Relaxed structures: amorphous Ti63Nb24La13 oxide

A learned potential made each cell by melting and quenching, and DFT then relaxed it at 0 K.

A cell of the glass, with its volume free (La4Nb8O68Ti21), relaxed in r2SCAN+rVV10:
101
Lattice="10.8854 0 0 0 10.8854 0 0 0 10.8854" pbc="T T T"
Ti 0.068 3.547 0.073
O 5.617 0.265 0.347
O 8.881 3.926 0.306
Ti 1.245 9.651 0.258
O 2.317 0.461 0.582
Ti 5.288 2.028 0.586
O 4.748 4.04 0.648
O 3.114 6.423 0.641
O 5.812 7.609 0.699
O 7.703 9.121 0.741
O 8.616 1.052 0.925
O 10.449 10.182 1.112
O 1.651 3.869 1.184
Ti 7.619 7.116 1.275
O 10.445 2.577 1.665
O 6.642 2.795 1.726
O 2.017 9.262 1.84
Ti 8.46 3.1 1.908
Nb 2.124 5.405 1.976
O 0.654 6.449 2.027
O 4.174 1.585 2.108
Ti 5.458 4.36 2.299
O 6.692 5.679 2.252
Ti 2.729 0.145 2.392
Nb 10.127 0.775 2.373
O 8.711 7.352 2.651
O 3.86 5.085 2.941
O 1.007 0.73 2.983
La 0.018 8.241 3.248
O 4.255 10.155 3.222
O 8.709 4.219 3.31
O 8.767 1.813 3.363
O 5.413 3.118 3.834
O 9.622 10.346 3.769
Nb 4.901 1.242 4.014
O 6.567 0.214 4.084
O 1.669 5.196 4.054
O 3.676 7.405 4.136
O 3.082 1.008 4.429
O 1.753 9.425 4.453
Ti 3.5 9.087 4.61
La 7.809 6.192 4.663
Ti 3.592 5.657 4.803
O 7.667 8.587 4.862
O 0.299 2.748 5.029
Nb 9.004 3.033 4.976
Nb 7.997 10.328 5.022
O 5.427 5.453 5.093
Ti 0.767 4.422 5.469
O 10.389 7.439 5.468
O 3.509 3.928 5.637
O 9.863 4.781 5.556
La 1.057 0.447 5.676
O 8.943 1.281 5.745
O 7.431 3.668 5.655
Ti 5.278 3.682 5.829
O 5.229 1.72 5.863
O 2.526 6.248 6.324
O 3.853 9.415 6.383
O 9.753 9.866 6.516
O 6.965 6.739 6.848
O 7.342 10.595 6.862
Ti 10.58 8.203 7.017
O 1.334 9.142 7.131
O 1.154 4.232 7.351
O 10.652 1.337 7.497
O 5.336 3.647 7.736
Nb 8.996 0.331 7.818
O 2.251 1.487 7.808
Ti 2.139 5.902 7.993
Ti 2.981 9.203 8.022
La 5.778 1.198 8.087
O 8.12 1.976 8.191
O 0.517 6.797 8.219
Ti 0.801 2.628 8.266
O 9.121 7.671 8.35
Nb 7.346 6.791 8.549
O 8.07 4.97 8.611
O 3.218 7.46 8.69
O 4.074 10.651 8.729
O 6.235 8.345 9.035
O 3.2 4.841 9.124
O 10.118 3.105 9.269
Ti 8.223 3.423 9.444
Ti 4.834 4.146 9.45
O 1.819 10.085 9.412
O 9.918 10.538 9.358
O 7.404 10.633 9.522
Ti 2.716 0.913 9.557
O 5.64 5.855 9.561
Ti 10.312 6.818 9.836
O 4.157 2.146 9.903
O 1.371 2.375 10.006
O 6.512 2.876 9.999
O 0.208 5.287 10.388
Ti 4.266 7.078 10.371
O 8.528 6.704 10.644
O 4.083 8.904 10.631
Nb 5.959 9.369 10.617
O 0.319 8.099 10.663
Ti 8.739 10.466 10.788

A cell of the glass, with its volume free (La4Nb8O68Ti21), relaxed in r2SCAN+rVV10:
101
Lattice="10.7641 0 0 0 10.7641 0 0 0 10.7641" pbc="T T T"
O 6.781 1.856 0.011
La 4.446 1.881 0.639
O 9.103 2.657 0.608
O 0.291 10.758 0.689
O 0.973 2.42 0.815
O 5.511 4.74 0.793
O 10.653 4.861 0.765
O 1.422 8.001 0.892
Ti 8.865 4.415 1.022
Ti 3.279 7.744 0.987
Nb 1.667 4.208 1.109
O 7.881 6.531 1.083
O 9.286 8.723 1.113
La 8.174 0.346 1.248
O 5.675 10.675 1.25
O 3.015 5.919 1.443
O 5.384 7.445 1.642
O 3.082 3.415 2.142
Ti 6.311 5.92 2.105
O 3.582 9.029 2.224
Ti 5.492 9.328 2.303
Ti 0.893 0.706 2.459
O 2.909 0.831 2.49
O 7.711 4.419 2.554
Ti 8.716 7.986 2.733
O 7.38 9.48 2.898
O 9.826 0.988 2.99
O 1.325 4.96 3.025
O 9.634 6.321 3.026
O 5.089 2.368 3.165
O 5.227 5.038 3.434
Nb 3.298 5.431 3.398
O 0.982 10.103 3.548
O 7.127 6.971 3.629
Ti 3.302 2.128 3.706
O 1.259 2.209 3.678
O 9.846 3.505 3.792
O 9.65 8.724 3.996
O 5.212 10.116 3.975
O 7.443 1.838 4.057
Ti 6.265 3.396 4.17
O 3.252 7.006 4.213
Nb 9.077 5.174 4.343
La 3.003 9.5 4.522
Ti 9.18 1.738 4.591
Ti 1.002 3.801 4.55
O 2.95 4.013 4.678
Ti 6.856 10.432 4.803
O 7.356 4.819 5.1
O 3.174 1.182 5.31
O 8.733 0.051 5.376
Ti 10.464 9.666 5.358
O 10.659 5.026 5.55
Ti 7.008 6.987 5.505
O 1.222 8.631 5.699
O 7.001 8.835 5.681
O 5.55 3.06 5.767
O 8.814 6.778 5.786
O 0.532 0.512 5.915
O 6.118 0.513 6.242
O 9.385 2.713 6.212
O 1.198 3.006 6.294
O 5.619 6.658 6.646
Ti 1.922 1.31 6.727
O 9.929 9.027 7.057
Nb 5.537 2.029 7.427
Nb 10.386 3.861 7.375
O 2.705 10.425 7.4
Ti 1.423 8.431 7.549
Ti 9.549 7.114 7.577
O 3.195 7.918 7.645
O 3.592 2.697 7.675
O 0.613 6.897 7.735
O 9.256 5.265 7.813
La 7.713 10.14 7.895
O 7.427 1.808 7.972
Ti 4.873 7.303 8.166
O 7.928 7.744 8.231
O 1.255 4.502 8.301
O 5.419 9.058 8.279
Ti 2.963 4.152 8.583
O 4.988 0.704 8.657
O 1.138 1.479 8.652
O 4.247 5.506 8.813
O 5.931 3.436 8.861
O 9.764 2.963 8.995
Nb 3.703 9.932 8.971
O 1.24 9.262 9.239
Ti 7.789 2.692 9.594
O 9.206 0.518 9.696
O 6.247 6.793 9.651
O 9.854 7.67 9.696
Ti 5.879 5.017 9.854
Nb 10.749 1.566 10.042
O 3.822 8.23 10.115
O 7.822 4.541 10.188
Nb 8.001 7.71 10.249
O 7.356 9.382 10.283
O 3.216 0.162 10.394
O 2.867 3.768 10.356
Ti 0.241 8.902 10.748

A cell of the glass, with its volume free (La4Nb8O66Ti20), relaxed in r2SCAN+rVV10:
98
Lattice="10.7078 0 0 0 10.7078 0 0 0 10.7078" pbc="T T T"
Nb 1.876 2.165 0.116
O 5.576 2.499 0.515
O 5.619 10.621 0.648
O 0.38 0.737 0.688
O 1.128 6.181 0.73
O 2.737 4.054 0.807
O 8.065 4.553 0.791
O 5.975 7.46 0.802
O 8.225 1.715 0.95
Ti 1.295 7.976 0.978
O 0.342 3.161 1.126
O 3.01 8.497 1.226
Nb 7.271 6.313 1.274
O 8.266 9.69 1.347
O 5.423 5.07 1.366
O 3.085 1.616 1.476
Nb 9.879 1.707 1.78
Ti 5.142 1.189 1.881
Ti 1.735 4.923 2.122
O 0.277 8.463 2.421
O 8.206 7.416 2.585
Ti 9.281 9.041 2.666
O 0.043 5.217 2.908
O 4.733 2.945 2.963
O 3.109 5.761 2.955
O 9.662 0.198 3.074
O 4.099 0.287 3.135
O 6.579 1.162 3.243
Ti 4.909 5.201 3.18
O 6.998 5.491 3.306
Ti 2.855 1.87 3.456
O 9.842 2.597 3.48
O 1.819 3.48 3.45
O 1.412 0.869 3.594
La 3.658 8.764 3.624
O 5.145 7 3.709
Ti 6.955 7.539 4.103
Ti 0.037 4.076 4.244
O 6.057 9.247 4.179
O 8.477 9.009 4.454
Ti 5.611 2.469 4.563
Ti 7.152 10.683 4.566
Ti 10.581 0.881 4.697
O 5.349 4.383 4.85
O 3.822 2.017 5.12
O 7.377 2.942 5.062
Ti 7.279 4.821 5.132
O 9.208 4.84 5.226
O 1.008 5.278 5.44
O 0.53 10.012 5.404
O 8.857 0.445 5.627
O 0.349 2.434 5.638
O 7.212 6.71 5.618
O 6.055 0.763 5.749
O 2.356 7.61 5.653
O 3.586 9.975 5.836
O 10.152 7.477 5.881
Ti 9.613 9.149 6.147
Ti 4.074 0.934 6.713
Nb 2.333 5.703 6.706
Ti 10.075 5.795 6.66
Nb 2.139 9.104 6.731
O 4.283 5.921 6.786
O 2.322 1.155 7.114
O 2.493 3.906 7.128
O 6.981 4.537 7.058
La 8.196 2.217 7.309
O 5.109 2.409 7.464
Nb 1.019 2.607 7.539
O 10.317 4.025 7.467
O 8.458 8.896 7.513
O 0.376 9.396 7.714
O 1.052 6.209 7.914
Nb 5.55 5.337 8.02
O 10.437 1.289 8.055
O 9.058 6.326 8.111
O 2.956 8.547 8.233
O 4.558 0.165 8.482
O 6.297 6.963 8.492
Ti 7.953 7.712 8.83
Ti 5.15 1.741 9.155
O 7.005 1.348 9.35
Nb 0.236 10.416 9.337
O 1.111 3.276 9.378
O 8.713 3.293 9.353
O 6.034 3.956 9.421
O 4.164 5.525 9.486
O 1.906 0.633 9.604
O 6.909 9.157 9.609
O 9.158 10.523 9.749
O 3.59 2.613 9.758
La 10.197 5.044 9.884
La 4.576 8.735 10.023
O 0.582 8.766 10.255
Ti 7.416 3.126 10.548
O 8.449 6.956 10.539
Ti 7.492 10.534 10.594
Ti 4.412 4.177 10.696

A cell of the glass, with its volume free (La5Nb7O65Ti20), relaxed in r2SCAN+rVV10:
97
Lattice="10.74 0 0 0 10.74 0 0 0 10.74" pbc="T T T"
O 5.693 6.725 0.046
Ti 4.439 10.692 0.026
O 1.275 8.435 0.193
O 10.722 4.009 0.325
O 0.821 1.077 0.4
O 5.456 1.368 0.585
O 7.405 3.006 0.626
O 5.971 9.484 0.622
Ti 4.081 5.985 0.878
Ti 5.678 3.106 1.092
O 0.209 6.426 1.053
O 8.041 7.85 1.091
O 3.137 10.629 1.214
O 2.575 4.814 1.388
O 8.508 5.193 1.42
Ti 7.003 6.462 1.462
O 3.439 7.319 1.884
Ti 1.597 7.565 1.905
O 5.591 4.979 1.984
O 8.316 10.429 2.016
Nb 1.737 0.874 2.119
O 2.428 2.516 2.438
Nb 6.771 9.252 2.394
Nb 10.14 5.408 2.563
O 6.296 7.405 2.853
O 0.097 0.573 3.001
O 5.364 2.67 2.966
O 0.059 3.817 3.137
O 1.058 8.771 3.054
Ti 2.065 4.311 3.21
O 1.211 6.045 3.22
O 5.607 10.384 3.169
O 2.592 0.098 3.738
Ti 9.225 10.66 3.705
Ti 5.482 4.232 3.843
O 9.041 6.225 3.792
O 3.655 4.905 3.87
O 8.506 1.421 4.241
O 7.873 9.182 4.152
O 7.364 4.124 4.33
La 4.492 1.05 4.634
Ti 1.369 9.758 4.665
O 2.047 3.305 4.981
O 10.261 9.878 5.131
O 4.823 3.409 5.409
O 5.106 8.551 5.406
Ti 7.93 2.677 5.521
Ti 8.502 5.546 5.493
Ti 6.893 8.565 5.607
O 2.403 8.762 5.657
O 6.541 1.597 5.886
O 2.335 6.126 5.886
O 4.782 5.936 6
O 1.534 0.67 6.103
O 9.884 2.57 6.056
O 10.172 5.709 6.11
Nb 3.361 4.469 6.169
O 7.488 6.868 6.182
Ti 3.868 7.529 6.389
Nb 0.909 2.635 6.476
O 7.881 4.216 6.696
O 7.314 9.799 6.784
O 4.352 0.03 6.927
O 3.063 2.432 7.238
O 1.356 4.301 7.221
Nb 0.811 6.409 7.272
La 9.928 10.34 7.506
Ti 6.482 0.701 7.594
O 10.505 7.92 7.618
Nb 2.752 0.46 7.699
O 2.468 7.384 7.881
O 5.04 7.694 7.948
O 8.096 1.148 8.042
O 4.077 4.589 7.976
La 6.352 5.574 8.058
O 0.73 1.648 8.241
O 5.637 2.313 8.429
O 1.741 9.813 8.491
Ti 4.079 2.961 8.96
O 7.394 7.706 9.004
O 0.533 5.907 9.098
O 6.036 10.36 9.121
O 3.471 1.078 9.436
Ti 5.884 8.457 9.448
O 8.301 5.163 9.46
Ti 2.384 8.304 9.504
O 9.351 9.846 9.62
O 9.407 2.372 9.841
O 2.08 3.493 9.753
Ti 0.506 2.36 9.986
La 9.592 7.603 9.987
O 3.945 8.999 9.954
O 2.922 6.35 10.201
La 7.91 0.603 10.548
O 4.703 3.945 10.508
Ti 1.523 5.043 10.517
Ti 8.822 3.994 10.622

A cell of the glass, with its volume free (La4Nb8O68Ti21), relaxed in r2SCAN+rVV10:
101
Lattice="10.7667 0 0 0 10.7667 0 0 0 10.7667" pbc="T T T"
Ti 6.256 6.336 0.138
Nb 4.254 0.07 0.235
Nb 9.36 1.251 0.333
O 8.966 9.736 0.336
O 3.585 8.865 0.362
O 6.76 8.045 0.553
O 1.961 2.805 0.696
O 9.272 3.11 0.669
Nb 9.56 5.16 0.796
O 9.528 7.14 0.822
O 4.487 1.805 0.927
La 6.584 3.212 0.999
Nb 7.059 9.846 1.166
O 7.613 1.007 1.264
Ti 2.195 4.847 1.358
O 0.781 8.761 1.374
O 2.79 0.119 1.712
O 0.471 4.894 1.758
O 5.705 5.761 1.775
Ti 9.775 8.591 1.816
O 2.595 6.597 1.852
Ti 2.507 8.383 1.875
O 5.38 10.231 1.894
O 10.168 0.254 2.151
Ti 2.807 1.853 2.194
O 3.342 3.877 2.561
O 8.602 5.099 2.558
O 7.938 9.367 2.812
O 4.544 8.065 3.091
O 1.228 2.042 3.236
O 6.07 3.347 3.276
Ti 5.403 6.578 3.38
O 9.573 7.691 3.438
O 9.04 2.315 3.633
O 2.224 9.014 3.61
Ti 10.386 1.07 3.66
O 3.686 1.704 3.929
O 6.593 0.791 4.095
Ti 4.424 3.586 4.12
O 7.023 6.951 4.101
Ti 8.591 5.757 4.223
La 4.895 10.082 4.254
Nb 7.377 2.335 4.542
O 4.378 5.473 4.548
Nb 8.62 8.857 4.725
O 10.276 5.596 4.93
O 9.288 10.657 4.899
O 0.988 0.315 5.052
Ti 1.903 2.102 5.12
O 7.75 4.407 5.2
Ti 1.721 9.024 5.277
O 0.474 3.043 5.516
O 3.133 3.513 5.632
O 10.653 8.67 5.569
O 6.941 9.205 5.59
O 5.591 3.088 5.696
O 1.974 7.184 5.788
O 3.292 9.762 5.934
O 8.667 7.285 5.96
Ti 0.049 6.729 6.214
O 7.789 1.985 6.325
Ti 3.663 6.169 6.322
O 4.92 7.355 6.334
Ti 10.45 10.684 6.605
Ti 6.831 7.533 6.825
O 2.517 1.566 6.921
Nb 7.211 3.965 7.124
O 4.808 0.782 7.216
Nb 4.233 2.664 7.164
O 0.784 5.162 7.187
O 10.305 1.521 7.291
Ti 10.646 3.349 7.293
O 4.517 4.767 7.348
O 6.943 5.768 7.5
O 1.254 10 7.538
O 9.239 9.857 7.627
Ti 3.092 10.578 7.584
O 8.966 3.931 7.747
La 7.079 0.168 7.95
O 10.608 7.238 8.031
O 2.922 6.402 8.143
O 6.11 2.862 8.204
O 6.897 8.504 8.2
O 3.941 9.185 8.461
O 3.438 3.074 8.873
O 0.814 3.164 8.85
Ti 1.025 6.017 8.877
Ti 4.008 4.904 9.22
O 8.488 1.211 9.534
Ti 3.417 7.85 9.47
La 10.608 9.139 9.453
O 3.002 0.562 9.554
O 4.865 6.734 9.698
O 1.598 7.655 9.804
Ti 1.736 2.027 9.851
O 10.505 5.295 9.945
O 5.955 10.561 10.219
O 0.359 0.812 10.288
O 2.453 5.168 10.286
O 5.273 4.457 10.379
O 7.735 5.255 10.724

A cell of the glass, with its volume free (La4Nb8O66Ti20), relaxed in r2SCAN+rVV10:
98
Lattice="10.7843 0 0 0 10.7843 0 0 0 10.7843" pbc="T T T"
O 4.322 2.511 0.282
O 9.927 2.987 0.35
O 1.844 2.661 0.433
O 7.174 4.95 0.483
O 5.288 7.21 0.583
O 4.293 0.069 0.71
Nb 2.064 8.991 0.744
O 1.563 0.171 0.829
Ti 8.447 2.112 0.793
O 9.539 5.947 0.763
Nb 5.528 5.358 0.994
O 8.097 8.895 0.961
Ti 2.984 1.283 1.143
Ti 9.613 7.768 1.066
La 0.715 4.535 1.361
O 0.546 8.183 1.522
O 3.308 4.609 1.584
O 6.313 1.349 1.896
La 5.712 9.237 1.942
O 8.867 0.742 2.126
O 3.217 8.971 2.101
Ti 8.458 5.304 2.154
O 8.019 3.411 2.329
O 6.846 6.144 2.623
O 5.431 4.185 2.688
O 9.024 7.238 2.846
O 3.035 1.859 2.888
Ti 6.555 2.518 3.184
O 10.014 4.927 3.219
Ti 3.476 3.832 3.253
O 1.72 4.308 3.582
O 5.137 7.605 3.722
Nb 9.048 0.344 3.848
O 10.685 1.459 3.765
O 7.668 9.558 3.819
O 10.177 9.43 4.198
O 4.72 10.174 4.185
O 4.952 2.318 4.346
Nb 5.948 5.718 4.323
O 7.587 1.513 4.439
O 0.914 7.161 4.357
Ti 8.669 8.184 4.387
Nb 3.627 0.83 4.564
O 4.025 5.106 4.56
Nb 0.437 5.425 4.731
O 1.889 10.756 4.753
O 6.825 4.249 4.959
O 7.357 6.936 5.145
Ti 1.209 8.955 5.085
Ti 4.683 8.471 5.247
O 2.38 2.474 5.395
Nb 0.478 1.806 5.508
O 2.955 8.362 5.545
O 10.576 3.479 5.733
O 9.8 5.851 5.794
O 9.659 0.65 5.938
O 5.217 6.526 6.128
O 1.823 5.238 6.344
O 8.662 8.568 6.326
O 4.076 0.865 6.45
Ti 3.695 5.362 6.515
La 6.381 2.421 6.575
O 5.755 9.004 6.672
O 0.597 9.083 6.695
O 4.249 3.695 6.944
Ti 8.697 10.25 7.043
Ti 2.963 2.167 7.167
Ti 9.381 4.554 7.199
Nb 7.082 7.323 7.214
O 7.163 0.351 7.284
O 1.242 1.362 7.326
O 8.331 3.191 7.374
O 8.232 5.996 7.73
O 3.304 6.188 8.15
O 10.777 4.269 8.329
Ti 1.384 5.524 8.363
O 0.513 7.009 8.394
Ti 5.795 10.047 8.402
O 7.538 8.934 8.491
O 9.81 10.334 8.464
O 5.925 6.845 8.581
Ti 0.294 8.842 8.572
O 5.099 1.013 8.781
O 2.644 2.956 8.806
O 4.505 8.946 9.039
Ti 4.346 7.179 9.537
O 1.498 9.696 9.475
La 0.382 1.445 9.673
O 4.611 5.046 10.118
O 1.807 5.121 10.134
O 9.828 8.417 10.061
Ti 8.392 9.733 10.102
O 6.542 10.338 10.249
Ti 3.176 3.829 10.313
O 7.095 2.337 10.365
O 9.077 0.594 10.51
Ti 5.64 1.265 10.535
O 2.777 7.598 10.51
